Relaxed crystal structures

RbMoO(PO4)Cl (P4/nmm), relaxed in r2SCAN+U:
{"group": "P4/nmm", "origin": 2, "cell": {"a": 6.486, "c": 7.547}, "sites": [["Rb", "2a", 0.75, 0.25, 0], ["Mo", "2c", 0.25, 0.25, 0.4121], ["P", "2b", 0.75, 0.25, 0.5], ["O", "2c", 0.25, 0.25, 0.6321], ["O", "8i", 0.25, 0.5618, 0.3764], ["Cl", "2c", 0.25, 0.25, 0.0649]]}
